Relaxed structures: amorphous SiO2/HfO2 with an oxide layer of 75% Gd and 25% Sc

Each slab has the added oxide between SiO2 below and HfO2 above. Learned potentials melted, quenched and relaxed it. DFT then relaxed only its middle, for up to 12 steps.

A slab (Gd6Hf24O108Sc2Si24), relaxed in r2SCAN:
164
Lattice="10.5 0 0 0 10.5 0 0 0 29" pbc="T T F"
O 6.786 10.088 5.188
O 1.712 0.873 5.316
O 9.535 0.22 5.393
O 4.285 0.281 5.381
O 4.627 8.132 5.447
O 7.779 2.079 5.747
O 3.583 2.873 5.74
O 4.343 5.45 5.695
O 2.183 6.984 5.763
Si 5.308 9.598 5.799
Si 8.001 0.454 5.926
Si 3.167 1.306 5.949
Si 0.483 0.132 6.128
O 9.868 6.897 6.072
Si 3.774 6.914 6.159
O 8.024 4.979 6.339
O 0.832 9.074 6.401
Si 4.42 4.039 6.523
Si 0.841 7.464 6.551
Si 7.532 3.424 6.671
O 5.934 3.531 6.729
Si 8.569 6.41 6.962
O 7.524 7.674 7.204
O 5.565 9.463 7.396
O 7.997 10.326 7.455
O 0.487 0.898 7.575
O 3.092 1.121 7.554
O 3.866 6.94 7.803
O 8.294 2.97 8.023
O 3.903 4.361 8.037
Si 7.041 9.083 7.957
O 1.005 6.893 8.074
Si 1.804 0.98 8.519
O 9.058 6.115 8.472
Si 3.947 5.738 8.91
Si 10.36 6.803 9.224
O 1.79 10.111 9.434
O 1.565 2.251 9.476
Si 7.804 2.75 9.537
O 7.07 8.866 9.549
O 5.434 5.591 9.568
O 6.322 2.057 9.69
O 10.198 8.344 9.764
O 3.169 6.732 10.115
O 7.7 4.22 10.174
O 8.911 1.862 10.268
O 2.717 4.457 10.314
O 0.514 5.918 10.429
Si 0.776 9.372 10.496
O 3.785 2.07 10.646
O 5.259 10.369 10.641
Si 2.381 2.888 10.72
Si 6.46 5.089 10.7
Si 5.26 1.497 10.797
Si 2.065 5.832 10.95
Si 6.64 9.54 10.951
O 10.437 0.016 11.283
O 7.097 6.388 11.388
Si 9.116 0.888 11.533
O 1.624 8.538 11.588
O 7.848 10.365 11.588
O 5.693 4.224 11.828
Sc 3.729 8.159 11.926
O 1.613 2.999 12.101
O 6.075 8.548 12.109
O 5.77 1.729 12.319
O 2.211 6.093 12.532
Si 6.379 7.001 12.716
O 9.15 1.786 12.864
O 4.797 6.641 12.917
Si 5.735 3.176 13.071
O 3.292 8.96 13.551
Gd 0.969 4.389 13.713
Sc 1.167 8.076 13.763
O 7.106 3.235 13.937
O 4.432 3.429 13.956
O 7.257 6.641 13.962
O 0.063 6.413 14.146
Si 8.531 2.475 14.224
O 10.438 9.452 14.452
O 9.517 3.697 14.656
Gd 3.903 6.329 15.004
O 8.309 1.226 15.252
Gd 8.781 6.006 15.332
O 2.292 4.362 15.446
O 2.231 7.861 15.554
Gd 3.826 9.641 15.646
O 5.269 7.969 15.741
Hf 9.052 9.9 15.711
O 4.523 1.232 15.845
Hf 3.945 3.174 15.897
O 8.22 8.136 15.937
O 5.094 4.896 16.168
O 10.299 6.116 17.281
Hf 6.548 8.07 17.312
O 10.282 10.093 17.284
O 7.615 6.155 17.447
O 2.416 2.758 17.531
Gd 1.175 7.999 17.517
O 7.669 9.94 17.475
O 2.397 10.135 17.483
Gd 6.218 1.16 17.642
O 10.377 2.829 17.571
O 7.53 3.116 17.644
O 2.454 6.08 17.603
O 4.978 3.017 17.666
Hf 1.021 4.555 17.848
O 5.061 9.497 17.867
Hf 0.97 1.166 17.989
Hf 6.171 4.705 17.998
O 5.278 6.731 18.285
Hf 8.863 2.883 19.098
Hf 8.929 6.362 19.053
O 10.026 8.114 19.119
Hf 8.861 9.84 19.129
Hf 3.609 10.004 19.127
Hf 3.668 2.847 19.203
Hf 3.617 6.237 19.188
O 4.737 1.146 19.349
O 10.061 4.639 19.3
O 10.057 1.063 19.373
O 4.766 4.57 19.498
O 2.643 8.124 19.456
O 7.506 8.128 19.452
O 2.22 1.132 19.606
O 7.571 1.127 19.574
O 2.212 4.517 19.576
O 7.536 4.699 19.633
O 3.43 2.872 21.24
O 8.681 2.868 21.236
O 3.431 6.371 21.239
O 8.68 6.367 21.237
O 3.43 9.869 21.239
O 8.68 9.867 21.237
O 0.902 2.868 21.436
O 6.153 2.867 21.434
O 0.903 6.37 21.434
O 6.152 6.367 21.432
O 0.902 9.87 21.435
O 6.151 9.868 21.433
Hf 2.015 1.119 21.723
Hf 7.265 1.118 21.719
Hf 2.015 4.621 21.723
Hf 7.266 4.618 21.719
Hf 2.017 8.12 21.722
Hf 7.265 8.118 21.72
Hf 4.68 2.868 22.824
Hf 9.928 2.867 22.823
Hf 4.679 6.367 22.823
Hf 9.928 6.367 22.823
Hf 4.679 9.867 22.824
Hf 9.929 9.867 22.824
O 0.573 1.117 23.247
O 3.381 1.121 23.197
O 5.824 1.118 23.245
O 8.631 1.121 23.195
O 0.572 4.618 23.245
O 3.381 4.625 23.199
O 5.824 4.617 23.245
O 8.631 4.62 23.195
O 0.573 8.118 23.247
O 3.382 8.121 23.198
O 5.824 8.117 23.243
O 8.631 8.119 23.195

A slab (Gd6Hf24O108Sc2Si24), relaxed in r2SCAN:
164
Lattice="10.5 0 0 0 10.5 0 0 0 29" pbc="T T F"
O 10.209 9.089 5.229
O 7.659 10.104 5.219
O 9.969 1.146 5.316
O 5.818 1.536 5.334
O 5.078 9.391 5.294
O 4.571 6.675 5.41
O 2.568 8.235 5.429
O 1.618 2.688 5.579
Si 9.177 10.267 5.749
Si 6.171 0 5.795
O 4.926 4.071 5.78
O 2.42 5.132 5.82
Si 4.148 8.184 5.883
Si 1.2 8.951 5.943
O 7.561 3.459 5.968
O 1.77 10.483 5.955
Si 0.911 1.338 6.085
Si 6.017 2.934 6.173
Si 4.015 5.354 6.198
Si 1.333 4.062 6.414
O 10.188 4.301 6.42
Si 8.727 3.839 7.058
O 0.701 8.116 7.247
O 6.209 0.022 7.425
O 9.097 10.41 7.389
O 4.386 8.223 7.506
O 0.667 1.459 7.685
O 5.759 2.565 7.744
O 4.184 5.686 7.807
O 1.819 3.884 7.935
O 8.077 5.046 7.919
O 8.884 2.545 8.031
Si 9.695 1.157 8.275
Si 5.887 1.155 8.535
Si 4.749 7.035 8.566
O 6.361 6.863 8.776
Si 0.97 7.788 8.782
O 1.33 6.25 8.987
O 2.144 8.876 9.226
O 4.484 0.091 9.287
Si 1.732 4.725 9.305
Si 7.446 5.719 9.271
O 10.147 8.265 9.556
O 9.569 0.817 9.814
O 4.327 7.811 9.94
O 6.534 1.36 10.021
Si 3.569 9.329 9.959
O 3.136 4.729 10.102
O 6.423 4.774 10.162
O 0.648 3.998 10.256
O 8.636 6.048 10.272
O 4.327 2.576 11.019
Si 10.117 8.449 11.142
Si 9.872 0.781 11.389
Si 5.781 1.967 11.362
Si 3.6 3.979 11.454
O 3.277 9.537 11.55
O 0.256 9.905 11.58
O 8.621 8.26 11.684
Si 0.71 3.519 11.815
Si 6.335 4.66 11.781
O 0.362 1.939 11.854
O 6.725 3.086 12.031
O 0.554 7.419 11.977
O 8.498 0.596 12.207
O 4.749 4.869 12.18
Sc 9.194 6.133 12.22
Gd 6.913 9.432 12.228
O 2.257 3.711 12.327
O 5.598 0.902 12.607
O 10.115 4.343 12.625
O 7.317 5.448 12.756
Gd 1.829 8.939 13.123
O 7.605 9.274 14.122
Si 5.539 1.485 14.243
O 9.337 6.368 14.263
Sc 8.686 0.668 14.402
O 10.453 9.537 14.434
Gd 8.715 3.929 14.493
O 7.07 1.866 14.591
O 4.702 2.786 14.643
O 9.875 2.144 14.747
O 4.953 0.128 14.949
O 2.978 8.783 15.085
Hf 8.877 8.039 15.173
Si 3.747 9.998 15.848
O 2.622 0.638 16.219
O 7.655 4.134 16.344
O 7.447 7.38 16.268
O 8.67 0.234 16.401
Gd 0.376 10.416 16.364
Gd 5.516 3.737 16.468
O 9.79 8.377 16.969
O 4.218 9.581 17.379
O 4.199 5.348 17.65
Gd 2.884 7.484 17.887
O 6.672 2.333 17.988
O 4.111 2.447 17.97
O 9.351 5.75 18.045
O 1.577 2.328 18.133
O 9.273 2.408 18.121
O 1.607 5.643 18.082
Hf 8.124 7.445 18.1
O 1.637 9.469 18.054
Hf 8.03 0.746 18.174
O 6.812 5.744 18.23
O 7.142 9.352 18.248
Hf 2.913 0.689 18.335
Hf 8.192 4.132 18.37
Hf 2.831 4.037 18.512
O 9.719 0.293 19.249
O 4.46 7.617 19.357
O 4.428 0.47 19.648
Hf 0.195 2.314 19.592
Hf 5.487 2.316 19.646
Hf 0.227 5.846 19.558
Hf 5.461 5.828 19.604
O 9.64 7.675 19.643
Hf 5.685 9.274 19.581
Hf 0.406 9.196 19.66
O 4.324 4.091 19.912
O 9.666 4.091 19.882
O 6.888 3.96 20.046
O 1.689 7.54 19.994
O 1.673 0.593 20.063
O 6.914 0.669 20.052
O 1.626 4.022 20.107
O 6.872 7.543 20.067
O 0.498 2.308 21.696
O 5.748 2.31 21.7
O 0.503 5.811 21.699
O 5.751 5.809 21.699
O 0.501 9.312 21.699
O 5.751 9.311 21.701
O 3.026 2.31 21.898
O 8.277 2.309 21.896
O 3.03 5.808 21.897
O 8.279 5.809 21.894
O 3.029 9.31 21.897
O 8.278 9.309 21.903
Hf 1.915 0.558 22.182
Hf 7.166 0.559 22.186
Hf 1.916 4.059 22.183
Hf 7.165 4.059 22.183
Hf 1.918 7.559 22.183
Hf 7.167 7.559 22.185
Hf 4.501 2.309 23.287
Hf 9.753 2.308 23.284
Hf 4.503 5.808 23.286
Hf 9.752 5.808 23.284
Hf 4.503 9.309 23.286
Hf 9.755 9.308 23.287
O 0.551 0.56 23.656
O 3.358 0.559 23.709
O 5.799 0.561 23.658
O 8.609 0.561 23.711
O 0.548 4.059 23.654
O 3.357 4.06 23.712
O 5.799 4.058 23.656
O 8.607 4.059 23.707
O 0.55 7.56 23.655
O 3.359 7.56 23.708
O 5.8 7.557 23.657
O 8.609 7.556 23.711

A slab (Gd6Hf24O108Sc2Si24), relaxed in r2SCAN:
164
Lattice="10.5 0 0 0 10.5 0 0 0 30" pbc="T T F"
O 7.376 3.233 5.393
O 6.539 0.26 5.801
Si 7.037 1.801 6.178
O 9.09 5.178 6.293
O 6.461 5.6 6.347
Si 7.638 4.477 6.434
O 8.537 1.467 6.706
O 4.227 7.091 6.806
O 10.352 9.984 6.762
O 5.668 2.308 6.918
O 6.605 8.215 6.865
O 0.634 2.072 6.986
O 10.481 7.232 7.021
Si 6.073 9.755 7.017
Si 5.798 6.813 7.176
O 4.453 9.65 7.154
Si 9.944 0.983 7.292
O 2.06 8.692 7.288
O 3.15 3.108 7.383
O 0.946 4.693 7.394
Si 10.15 5.696 7.418
Si 0.469 8.68 7.538
Si 3.575 8.362 7.624
Si 1.544 3.213 7.724
O 7.687 3.846 7.932
Si 4.573 2.698 8.043
O 6.627 10.364 8.433
O 5.784 6.479 8.783
O 9.738 0.863 8.893
O 9.519 5.755 8.911
O 4.537 1.378 8.999
O 5.279 3.87 8.958
O 0.088 8.867 9.12
O 3.736 7.984 9.213
O 1.504 2.949 9.311
Si 6.876 3.673 9.316
Si 5.978 0.838 9.565
O 6.964 2.13 9.81
Si 4.721 6.911 9.913
Si 9.888 10.094 9.949
O 7.589 4.596 10.425
Si 9.151 5.141 10.383
O 3.991 5.571 10.375
O 8.353 9.742 10.435
Si 1.159 3.37 10.845
O 10.098 3.888 10.776
O 5.947 0.131 11.011
O 5.329 7.554 11.274
O 0.187 10.326 11.285
O 1.988 4.62 11.511
O 9.164 6.174 11.644
Si 7.436 10.303 11.633
Si 3.553 4.958 11.803
O 1.453 2.209 11.888
O 8.003 1.144 12.37
O 4.398 3.706 12.366
Si 4.572 7.57 12.715
O 7.215 9.164 12.73
O 3.583 6.273 12.827
O 3.733 8.917 12.915
Gd 10.415 0.956 13.062
Gd 6.829 2.794 13.281
Si 9.142 5.914 13.253
O 8.455 4.516 13.719
O 2.011 0.28 13.818
Gd 2.786 2.529 13.767
O 0.106 6.167 13.894
O 5.705 7.38 13.895
O 8.367 7.231 13.98
Si 7.067 8.268 14.034
Si 2.768 9.405 14.162
O 0.505 2.768 14.338
O 1.75 8.125 14.432
O 5.091 2.122 14.601
O 2.931 4.467 14.745
Sc 10.252 8.221 14.702
O 9.669 10.057 14.692
O 8.083 2.187 14.974
Hf 1.9 5.968 15.117
O 7.037 9.138 15.373
O 3.712 9.57 15.438
Hf 9.606 3.449 15.468
Si 5.004 1.948 16.2
O 0.531 4.929 16.232
Gd 8.361 0.33 16.277
O 10.073 7.644 16.559
O 8.512 4.831 16.703
O 6.109 0.817 16.816
O 3.515 1.75 16.796
O 2.731 6.748 16.757
Gd 5.177 9.221 16.818
O 9.883 2.095 16.977
O 5.692 3.127 17.09
Gd 6.451 5.105 17.354
O 6.374 7.325 17.388
Hf 9.957 6.017 17.489
O 8.045 9.207 18.167
O 4.517 5.445 18.598
Si 7.272 7.845 18.623
O 4.659 0.241 18.74
O 1.089 0.393 18.687
Sc 2.908 1.521 18.75
Hf 3.014 6.782 18.677
O 4.353 8.237 18.666
O 8.158 1.172 18.82
O 1.04 5.976 18.798
Hf 6.149 1.768 18.871
Hf 10.183 1.912 18.909
O 8.178 6.444 18.867
O 1.481 2.928 19.389
O 6.754 3.743 19.388
O 9.607 3.791 19.503
O 4.436 2.655 19.68
O 6.626 8.487 20.013
O 2.493 8.338 20.157
O 9.793 8.778 20.192
Hf 4.42 9.485 20.236
Hf 8.21 10.009 20.159
Hf 4.78 4.493 20.282
Hf 0.976 4.65 20.269
Hf 8.145 4.968 20.336
Hf 1.022 9.67 20.306
O 2.902 5.463 20.635
O 2.894 0.38 20.721
O 6.378 0.616 20.684
O 9.892 0.783 20.738
O 6.323 5.745 20.843
O 9.895 5.811 20.886
O 1.117 4.592 22.395
O 4.612 4.593 22.394
O 8.114 4.598 22.389
O 1.112 9.844 22.392
O 4.62 9.845 22.39
O 8.111 9.846 22.392
O 1.113 1.868 22.592
O 4.617 1.869 22.585
O 8.115 1.873 22.576
O 1.117 7.118 22.587
O 4.614 7.12 22.584
O 8.114 7.121 22.585
Hf 2.864 0.756 22.875
Hf 6.367 0.753 22.874
Hf 9.862 0.756 22.876
Hf 2.865 6.003 22.88
Hf 6.363 6.005 22.875
Hf 9.864 6.007 22.875
Hf 1.114 3.341 23.979
Hf 4.616 3.338 23.977
Hf 8.114 3.34 23.971
Hf 1.115 8.59 23.975
Hf 4.616 8.59 23.975
Hf 8.114 8.59 23.976
O 6.363 4.63 24.345
O 9.863 4.633 24.346
O 2.865 9.883 24.344
O 9.859 9.883 24.347
O 2.866 2.191 24.403
O 6.369 2.189 24.4
O 9.86 2.192 24.402
O 2.864 4.631 24.353
O 2.866 7.442 24.403
O 6.363 7.439 24.402
O 9.864 7.441 24.401
O 6.364 9.882 24.35

A slab (Gd6Hf24O108Sc2Si24), relaxed in r2SCAN:
164
Lattice="10.5 0 0 0 10.5 0 0 0 29" pbc="T T F"
O 6.931 1.698 5.129
O 6.355 4.455 5.359
O 7.755 9.486 5.353
O 8.863 3.273 5.478
O 6.727 7.056 5.628
O 9.401 7.14 5.716
Si 7.271 3.165 5.773
Si 6.895 0.259 5.931
O 5.298 10.439 5.933
O 0.881 2.665 5.966
O 4.234 6.1 6.043
Si 8.002 7.991 6.015
Si 5.842 5.8 6.174
O 1.516 6.285 6.182
O 3.029 1.208 6.551
Si 10.006 3.238 6.615
O 3.01 3.944 6.574
Si 10.464 6.344 6.722
Si 2.876 5.554 6.767
Si 2.219 2.569 6.885
Si 4.367 0.51 7.136
O 10.113 4.796 7.061
O 7.133 3.147 7.386
O 7.339 0.576 7.489
O 8.03 8.326 7.6
O 6.109 5.636 7.761
O 9.803 2.257 7.934
O 5.075 1.674 8.039
O 10.271 7.116 8.146
O 4.183 9.731 8.099
Si 6.678 1.872 8.256
O 2.779 5.827 8.367
O 1.797 2.549 8.465
Si 8.895 7.682 8.805
Si 0.343 2.738 9.182
Si 6.292 6.362 9.188
O 5.494 7.777 9.274
O 7.886 6.561 9.439
Si 4.604 9.098 9.513
O 0.621 4.338 9.605
O 7.19 2.035 9.746
Si 1.989 5.237 9.701
O 9.282 8.676 10.021
O 5.681 5.387 10.315
O 3.21 8.746 10.313
O 5.41 10.217 10.375
O 10.463 1.894 10.498
O 1.618 6.595 10.507
O 3.156 4.477 10.584
Si 4.429 5.216 11.315
Si 2.653 7.561 11.276
Gd 8.153 2.187 11.582
Si 9.171 8.401 11.634
O 3.908 6.688 11.796
O 9.615 6.817 11.846
Si 5.081 0.293 11.866
O 3.543 0.812 11.941
Gd 1.289 0.621 11.966
O 8.14 4.347 11.98
O 7.634 8.559 12.13
O 9.952 9.663 12.334
O 6.006 1.542 12.434
O 1.828 8.25 12.474
O 4.895 4.404 12.612
Si 9.287 5.373 12.558
O 0.094 4.43 12.864
O 5.298 9.524 12.865
O 1.783 2.504 13.133
O 9.884 1.782 13.309
Gd 3.93 2.559 13.431
Si 6.721 8.975 13.418
Si 0.377 3.064 13.738
O 8.677 5.765 13.985
Si 1.417 8.532 14.031
Gd 6.652 4.787 14.1
O 1.557 10.164 14.072
O 6.426 7.586 14.213
O 7.474 10.218 14.239
O 10.404 8.234 14.568
Gd 9.698 10.404 14.626
O 2.407 7.627 14.941
O 4.277 0.993 15.034
O 7.652 3.105 15.212
O 0.423 3.206 15.331
O 5.026 3.445 15.252
Sc 6.274 1.625 15.383
Gd 9.074 6.822 15.826
O 7.069 5.638 16.116
O 4.24 6.161 16.208
Si 2.689 6.697 16.244
Hf 5.875 7.461 16.167
O 4.561 8.899 16.203
Hf 3.281 10.318 16.237
O 1.913 5.282 16.298
O 7.672 8.52 16.391
O 1.281 9.945 16.613
Sc 4.113 4.122 17.031
O 9.501 5.086 17.133
Hf 7.768 3.854 17.225
O 6.738 1.8 17.275
Hf 0.686 3.887 17.259
O 2.461 2.896 17.643
O 2.295 7.541 17.607
O 9.584 2.62 17.751
O 9.696 7.617 17.874
O 3.786 0.525 17.985
O 5.914 4.113 18.039
O 6.265 7.247 18.128
Hf 0.652 9.046 18.246
Hf 7.749 8.79 18.389
O 9.334 10.136 18.377
O 3.896 5.109 18.842
O 0.893 5.205 18.957
O 6.425 10.042 19.005
O 7.885 5.087 19.146
Hf 6.104 1.408 19.181
Hf 2.615 1.576 19.247
O 1.171 0.114 19.305
Hf 9.754 1.383 19.332
Hf 9.579 6.14 19.296
Hf 5.832 5.816 19.372
Hf 2.583 6.46 19.412
O 7.876 2.127 19.809
O 0.854 2.526 19.837
O 4.403 2.296 19.866
O 4.346 7.337 19.91
O 8.139 7.617 19.917
O 0.907 7.709 19.851
O 2.64 1.118 21.47
O 6.143 1.119 21.47
O 9.639 1.113 21.467
O 2.635 6.367 21.468
O 6.141 6.369 21.465
O 9.644 6.362 21.466
O 2.641 3.643 21.659
O 6.14 3.645 21.656
O 9.64 3.638 21.662
O 2.641 8.893 21.659
O 6.14 8.895 21.657
O 9.642 8.89 21.659
Hf 4.389 7.779 21.948
Hf 7.89 7.777 21.947
Hf 0.891 2.525 21.951
Hf 4.39 2.528 21.951
Hf 7.889 2.525 21.952
Hf 0.89 7.773 21.952
Hf 2.64 5.111 23.05
Hf 6.141 5.112 23.047
Hf 9.641 5.11 23.05
Hf 2.641 10.36 23.052
Hf 6.141 10.361 23.05
Hf 9.641 10.359 23.05
O 0.888 1.15 23.422
O 4.391 1.153 23.422
O 7.891 1.152 23.426
O 0.888 6.401 23.427
O 4.389 6.403 23.418
O 7.89 6.404 23.418
O 0.892 3.96 23.477
O 4.391 3.962 23.476
O 7.888 3.962 23.477
O 0.891 9.209 23.478
O 4.392 9.211 23.478
O 7.889 9.211 23.473

A slab (Gd6Hf24O108Sc2Si24), relaxed in r2SCAN:
164
Lattice="10.5 0 0 0 10.5 0 0 0 29" pbc="T T F"
O 0.493 5.216 5.123
O 2.573 7.153 5.311
O 10.473 7.84 5.566
O 10.097 2.412 5.727
Si 1.056 6.641 5.749
O 5.292 7.533 5.831
O 3.752 9.564 5.863
O 7.954 8.522 5.976
Si 0.107 3.94 6.115
O 7.368 5.939 6.191
Si 3.743 7.962 6.163
O 5.491 1.182 6.33
Si 6.806 7.455 6.447
Si 9.496 8.738 6.519
O 10.063 10.273 6.453
O 2.925 1.389 6.602
Si 4.159 0.345 6.755
Si 9.605 1.288 6.835
O 1.523 3.655 6.819
O 8.011 1.134 6.863
O 6.892 3.44 6.984
O 9.396 4.462 7.053
Si 7.82 4.749 7.216
Si 6.64 1.864 7.261
O 1.114 6.364 7.341
Si 2.595 2.684 7.493
O 3.295 7.754 7.728
O 3.906 3.559 7.812
O 6.683 7.696 8.058
O 9.544 8.254 8.08
O 10.08 1.79 8.329
O 5.128 5.672 8.28
O 4.412 10.347 8.292
Si 2.109 6.927 8.473
O 7.615 5.301 8.735
O 6.284 1.548 8.826
O 2.072 2.208 8.929
Si 4.027 4.717 8.933
Si 6.416 6.373 8.943
O 2.715 5.631 9.237
O 1.201 7.924 9.449
Si 5.453 0.339 9.504
Si 0.611 1.997 9.54
Si 10.07 8.214 9.584
O 6.601 9.798 10.004
O 0.11 3.359 10.215
O 9.303 9.505 10.301
O 4.611 4.181 10.351
O 6.062 6.432 10.536
O 9.48 6.966 10.475
O 0.845 0.863 10.686
O 4.648 0.831 10.83
Si 7.83 9.765 11.095
Si 5.386 5.181 11.394
Si 0.2 3.765 11.764
O 7.662 8.328 11.914
O 1.011 5.113 11.976
Si 8.969 7.372 11.954
O 6.595 4.374 12.11
O 7.769 0.378 12.229
Si 1.275 1.042 12.245
O 9.182 3.673 12.294
Si 4.425 0.583 12.426
O 4.265 5.758 12.399
O 2.78 0.559 12.631
O 1.136 2.643 12.562
O 10.16 8.126 12.749
O 8.428 6.134 12.836
Si 7.99 4.543 12.902
O 5.065 9.706 12.954
O 0.271 0.197 13.165
Hf 2.448 5.091 13.351
O 5.042 1.694 13.482
Gd 4.484 7.716 13.81
O 2.414 6.929 13.866
Si 10.284 9.307 13.851
Gd 6.984 0.082 14.341
O 7.879 4.383 14.477
O 3.541 4.043 14.746
O 8.933 9.525 14.709
O 1.022 4.964 14.82
O 5.496 6.184 14.933
O 0.954 8.973 14.927
Gd 7.732 6.737 15.123
Hf 4.37 2.274 15.316
O 6.32 8.658 15.333
O 2.329 1.93 15.478
O 9.819 7.062 15.627
Sc 2.398 10.351 15.64
Hf 1.343 6.911 15.696
O 3.386 8.437 15.731
O 4.448 0.334 15.947
O 7.733 1.26 16.318
O 5.679 3.378 16.318
Hf 1.783 3.776 16.319
Sc 4.734 5.252 16.435
Gd 7.995 3.481 16.466
O 2.696 5.662 16.61
Hf 4.973 8.923 16.873
Gd 9.891 9.129 16.92
O 7.474 5.596 16.997
O 1.276 10.341 17.166
O 0.106 3.731 17.409
O 0.878 7.47 17.633
O 3.127 3.32 17.726
O 5.428 7.05 17.747
O 6.166 10.192 17.924
Hf 7.74 0.962 18.378
O 9.471 0.14 18.561
O 8.36 2.852 18.627
O 8.864 7.908 18.574
Hf 7.446 6.509 18.735
O 3.798 8.985 18.677
Gd 1.35 0.155 19.254
Hf 10.027 3.705 19.373
O 9.008 5.466 19.4
Hf 0.054 7.003 19.382
O 3.491 1.37 19.601
O 3.592 5.299 19.592
Hf 4.504 7.021 19.609
Hf 4.972 10.479 19.589
Hf 2.995 3.38 19.674
O 6.392 1.39 19.908
O 1.058 2.328 19.866
O 0.957 5.165 19.938
O 6.145 5.71 19.966
O 5.961 8.628 20.073
O 0.964 8.652 20.053
O 4.855 0.032 21.624
O 10.105 0.029 21.62
O 4.855 3.535 21.626
O 10.107 3.53 21.616
O 4.854 7.031 21.627
O 10.104 7.029 21.617
O 2.135 0.028 21.823
O 7.385 0.028 21.81
O 2.136 3.527 21.82
O 7.385 3.528 21.811
O 2.135 7.03 21.822
O 7.381 7.026 21.818
Hf 1.022 1.778 22.105
Hf 6.27 1.777 22.101
Hf 1.022 5.278 22.102
Hf 6.268 5.276 22.109
Hf 1.021 8.777 22.105
Hf 6.27 8.778 22.104
Hf 3.609 0.028 23.212
Hf 8.856 0.026 23.202
Hf 3.607 3.528 23.212
Hf 8.858 3.525 23.201
Hf 3.607 7.028 23.213
Hf 8.859 7.024 23.203
O 2.462 1.778 23.637
O 4.905 1.781 23.578
O 7.712 1.775 23.625
O 10.153 1.78 23.576
O 2.462 5.278 23.633
O 4.904 5.279 23.588
O 7.712 5.274 23.631
O 10.154 5.275 23.573
O 2.463 8.778 23.636
O 4.907 8.78 23.582
O 7.713 8.779 23.626
O 10.154 8.774 23.576

A slab (Gd6Hf24O108Sc2Si24), relaxed in r2SCAN:
164
Lattice="10.5 0 0 0 10.5 0 0 0 29" pbc="T T F"
O 1.396 0.926 5.157
O 4.021 1.155 5.199
O 2.792 8.955 5.204
O 6.609 2.054 5.353
O 0.823 3.657 5.463
Si 2.76 0.124 5.617
O 9.337 1.757 5.605
O 4.731 3.863 5.728
O 4.261 6.503 5.654
Si 0.438 2.083 5.847
Si 5.057 2.26 5.885
Si 2.963 7.455 6.035
O 1.676 6.366 6.052
O 9.622 5.495 6.264
Si 7.914 2.068 6.358
Si 0.707 5.04 6.401
Si 5.08 5.308 6.452
O 6.716 5.609 6.465
Si 8.201 5.135 7.034
O 8.079 3.522 7.062
O 2.84 0.066 7.237
O 0.707 1.94 7.429
O 7.493 1.018 7.548
O 5.08 1.998 7.498
O 3.342 8.028 7.512
O 5.368 9.921 7.811
O 1.086 4.467 7.913
O 4.499 5.243 7.982
Si 3.788 9.513 8.005
Si 6.01 0.874 8.227
O 8.447 5.785 8.491
Si 0.792 3.009 8.632
O 9.806 2.985 9.324
Si 4.394 5.396 9.587
O 9.979 7.788 9.57
O 3.515 9.315 9.619
O 6.062 1.062 9.806
O 1.841 2.671 9.771
Si 9.135 6.429 9.797
O 3.347 6.602 9.853
O 3.995 3.961 10.18
O 5.731 5.804 10.4
O 10.056 5.285 10.473
O 0.059 10.301 10.475
Si 9.317 3.826 10.605
Si 3.17 8.024 10.57
O 7.714 4.113 10.658
Si 0.171 8.688 10.72
Si 2.671 3.424 10.948
O 8.025 6.744 10.961
O 1.628 8.169 11.063
O 8.143 0.564 11.318
Si 6.522 0.67 11.304
Si 7.015 5.455 11.297
O 6.039 9.642 11.627
O 2.004 4.671 11.716
Si 9.561 0.006 11.772
O 4.063 8.012 11.925
O 9.725 3.123 11.961
O 2.961 2.346 12.116
O 9.665 8.825 12.101
O 5.895 1.631 12.392
Si 5.12 8.919 12.724
O 6.994 5.438 12.896
O 10.117 0.815 13.025
Sc 4.192 1.523 13.368
Si 9.711 2.384 13.384
O 6.143 8.065 13.694
Gd 2.3 4.317 13.777
Gd 8.55 7.203 13.794
O 4.348 9.901 13.755
O 8.285 2.369 14.139
O 0.477 2.998 14.193
O 4.31 3.367 14.339
O 9.264 5.344 14.537
O 2.601 0.991 14.92
Gd 7.27 4.313 14.904
O 4.476 6.271 14.955
Si 5.695 7.276 15.103
O 1.636 5.814 15.203
O 7.105 6.621 15.49
O 5.105 1.29 15.593
O 9.952 7.697 15.634
Hf 3.731 10.176 15.791
O 9.695 0.218 15.944
Si 4.468 2.81 15.868
Gd 0.92 1.857 16.057
O 2.203 8.879 16.066
Hf 10.393 5.719 16.154
O 5.156 8.452 16.186
Gd 7.863 1.284 16.329
O 8.594 3.352 16.489
O 3.019 3.06 16.601
O 5.744 3.513 16.574
Gd 3.062 6.835 16.616
Hf 0.324 9.184 16.75
O 0.513 3.844 17.062
O 1.042 0.406 17.74
O 4.167 10.482 17.817
O 1.421 5.976 17.88
O 7.126 10.105 17.866
O 9.372 5.857 17.953
O 4.002 5.168 18.087
Hf 5.503 8.918 18.278
Hf 9.317 3.676 18.372
Hf 2.165 4.028 18.398
O 8.727 1.728 18.531
O 0.405 8.372 18.494
O 7.41 4.321 18.631
Sc 5.535 3.695 18.651
O 3.713 7.897 18.658
O 6.135 7.205 19.013
O 3.549 2.731 19.184
O 0.68 2.765 19.281
O 5.982 1.893 19.439
Hf 0.139 6.672 19.503
Hf 7.509 0.567 19.618
Hf 0.517 0.8 19.613
Hf 4.08 0.933 19.655
Hf 7.643 6.049 19.687
Hf 4.121 6.297 19.728
O 8.957 7.463 20.003
O 2.33 5.222 20.133
O 5.668 9.949 20.1
O 2.297 0.04 20.182
O 9.414 4.84 20.188
O 5.673 5.036 20.244
O 9.321 10.346 20.208
O 0.518 0.946 21.806
O 4.028 0.946 21.808
O 7.517 0.946 21.809
O 0.522 6.197 21.806
O 4.026 6.195 21.808
O 7.52 6.197 21.808
O 0.522 3.666 21.995
O 4.024 3.665 21.997
O 7.526 3.666 21.999
O 0.518 8.917 22.01
O 4.021 8.916 22.007
O 7.516 8.915 22.008
Hf 2.274 4.78 22.284
Hf 5.774 4.783 22.284
Hf 9.274 4.781 22.286
Hf 2.27 10.028 22.291
Hf 5.769 10.033 22.296
Hf 9.266 10.029 22.293
Hf 0.52 2.193 23.39
Hf 4.022 2.194 23.391
Hf 7.522 2.195 23.393
Hf 0.519 7.44 23.396
Hf 4.02 7.441 23.396
Hf 7.516 7.441 23.397
O 2.27 0.894 23.763
O 5.771 0.898 23.772
O 9.267 0.895 23.765
O 2.271 3.336 23.809
O 5.773 3.341 23.811
O 9.275 3.339 23.815
O 2.27 6.141 23.762
O 5.771 6.143 23.766
O 9.27 6.143 23.764
O 2.27 8.584 23.819
O 5.767 8.588 23.825
O 9.266 8.585 23.82
